Relaxed surfaces of CaB6 (Pm-3m)

Miller indices refer to the conventional cell with roughly a = 4.2 Å. A slab's termination, or an adsorbate's site, needn't be the most stable one. Unless it was free, the lattice is the bulk crystal's, which may come from another functional.

A (111) slab (30 B and 5 Ca atoms), relaxed in r2SCAN:
35
Lattice="5.8504 0 0 2.9252 5.0666 0 0 0 25.5382" pbc="T T F"
B 5.85 0.928 7.702
B 3.729 4.602 7.702
B 7.971 4.602 7.702
Ca 2.925 1.689 8.113
B 5.85 2.378 8.431
B 4.985 3.877 8.431
B 6.716 3.877 8.431
B 4.982 2.876 9.895
B 6.719 2.876 9.895
B 5.85 4.381 9.895
Ca 0 0 10.436
B 2.925 0.676 10.859
B 2.048 2.195 10.859
B 3.802 2.195 10.859
B 2.051 1.184 12.284
B 3.8 1.184 12.284
B 2.925 2.699 12.284
Ca 5.85 3.378 12.769
B 0.875 0.505 13.255
B 4.976 0.505 13.255
B 2.925 4.057 13.255
B 5.85 1.012 14.68
B 3.802 4.56 14.68
B 7.899 4.56 14.68
Ca 2.925 1.689 15.102
B 5.85 2.375 15.643
B 4.982 3.879 15.643
B 6.719 3.879 15.643
B 4.985 2.878 17.108
B 6.716 2.878 17.108
B 5.85 4.377 17.108
Ca 0 0 17.425
B 2.925 0.76 17.836
B 2.121 2.153 17.836
B 3.729 2.153 17.836

A (110) slab (48 B and 8 Ca atoms), relaxed in r2SCAN:
56
Lattice="5.8504 0 0 0 8.2737 0 0 0 26.7208" pbc="T T F"
B 0 3.364 7.798
B 0 4.91 7.798
Ca 2.925 4.137 7.914
B 0.761 2.091 8.564
B 5.09 2.091 8.564
B 0.761 6.183 8.564
B 5.09 6.183 8.564
B 2.082 2.048 9.534
B 3.769 2.048 9.534
B 2.082 6.225 9.534
B 3.769 6.225 9.534
Ca 0 0 10.291
B 2.925 0.828 10.436
B 2.925 3.298 10.448
B 2.925 4.975 10.448
B 2.925 7.446 10.436
Ca 0 4.137 10.608
B 2.049 2.072 11.295
B 3.802 2.072 11.295
B 2.049 6.202 11.295
B 3.802 6.202 11.295
B 0.872 2.069 12.487
B 4.978 2.069 12.487
B 0.872 6.205 12.487
B 4.978 6.205 12.487
Ca 2.925 0 13.302
B 0 0.835 13.349
B 0 7.439 13.349
B 0 3.302 13.371
Ca 2.925 4.137 13.418
B 0 4.972 13.371
B 0.872 2.068 14.233
B 4.978 2.068 14.233
B 0.872 6.206 14.233
B 4.978 6.206 14.233
B 2.049 2.065 15.425
B 3.802 2.065 15.425
B 2.049 6.209 15.425
B 3.802 6.209 15.425
Ca 0 0 16.113
B 2.925 0.839 16.273
B 2.925 3.309 16.285
B 2.925 4.965 16.285
B 2.925 7.435 16.273
Ca 0 4.137 16.429
B 2.082 2.089 17.187
B 3.769 2.089 17.187
B 2.082 6.185 17.187
B 3.769 6.185 17.187
B 0.761 2.046 18.157
B 5.09 2.046 18.157
B 0.761 6.227 18.157
B 5.09 6.227 18.157
Ca 2.925 0 18.807
B 0 0.773 18.923
B 0 7.501 18.923

A (211) slab (84 B and 14 Ca atoms), relaxed in r2SCAN:
98
Lattice="5.8504 0 0 0 14.3304 0 0 0 26.842" pbc="T T F"
Ca 0 0.238 7.876
B 2.925 0.381 8.237
B 0.815 2.85 8.256
B 5.036 2.85 8.256
B 2.925 7.939 8.335
B 0.864 10.328 8.302
B 4.986 10.328 8.302
B 0 11.622 8.475
B 2.058 1.848 8.615
B 3.792 1.848 8.615
B 1.966 9.213 8.626
B 3.884 9.213 8.626
B 0 4.154 8.703
Ca 2.925 12.056 9.223
Ca 2.925 4.531 9.266
B 2.004 7.678 9.672
B 3.847 7.678 9.672
B 2.055 0.486 9.758
B 3.795 0.486 9.758
B 0 5.331 9.854
B 0 12.539 9.873
B 2.925 9.083 10.103
B 2.925 1.896 10.17
B 0.87 6.725 10.394
B 4.98 6.725 10.394
B 0.88 13.897 10.471
B 4.97 13.897 10.471
Ca 0 2.379 10.989
Ca 0 9.522 10.954
B 0.872 5.296 11.388
B 4.978 5.296 11.388
B 0.869 12.422 11.386
B 4.982 12.422 11.386
B 2.925 2.884 11.536
B 2.925 10.013 11.533
B 0 6.721 11.916
B 2.044 4.299 12.049
B 3.806 4.299 12.049
B 2.051 11.439 12.035
B 3.799 11.439 12.035
B 0 13.832 11.956
Ca 2.925 7.142 12.578
Ca 2.925 14.302 12.591
B 2.052 10.017 13.05
B 3.799 10.017 13.05
B 2.052 2.87 13.06
B 3.798 2.87 13.06
B 0 0.472 13.305
B 0 7.667 13.301
B 2.925 4.305 13.537
B 2.925 11.44 13.541
B 0.873 1.907 13.782
B 4.977 1.907 13.782
B 0.874 9.09 13.792
B 4.977 9.09 13.792
Ca 0 4.805 14.251
Ca 0 11.966 14.264
B 0.881 0.477 14.793
B 4.969 0.477 14.793
B 0.874 7.669 14.807
B 4.976 7.669 14.807
B 2.925 5.275 14.886
B 2.925 12.386 14.926
B 0 1.893 15.306
B 0 9.094 15.309
B 2.057 6.685 15.456
B 3.794 6.685 15.456
B 2.053 13.811 15.454
B 3.798 13.811 15.454
Ca 2.925 2.398 15.853
Ca 2.925 9.586 15.888
B 2.045 5.21 16.371
B 3.806 5.21 16.371
B 2.055 12.382 16.448
B 3.795 12.382 16.448
B 0 2.881 16.672
B 0 10.024 16.739
B 2.925 6.569 16.969
B 2.925 13.776 16.988
B 0.87 4.291 17.084
B 4.98 4.291 17.084
B 0.921 11.429 17.17
B 4.929 11.429 17.17
Ca 0 0.246 17.576
Ca 0 7.051 17.619
B 2.925 0.623 18.139
B 0.867 2.929 18.227
B 4.983 2.929 18.227
B 0.959 9.894 18.216
B 4.891 9.894 18.216
B 2.925 7.485 18.367
B 2.061 8.78 18.54
B 3.789 8.78 18.54
B 0 11.168 18.507
B 2.11 1.926 18.586
B 3.74 1.926 18.586
B 0 4.396 18.605
Ca 2.925 4.539 18.966
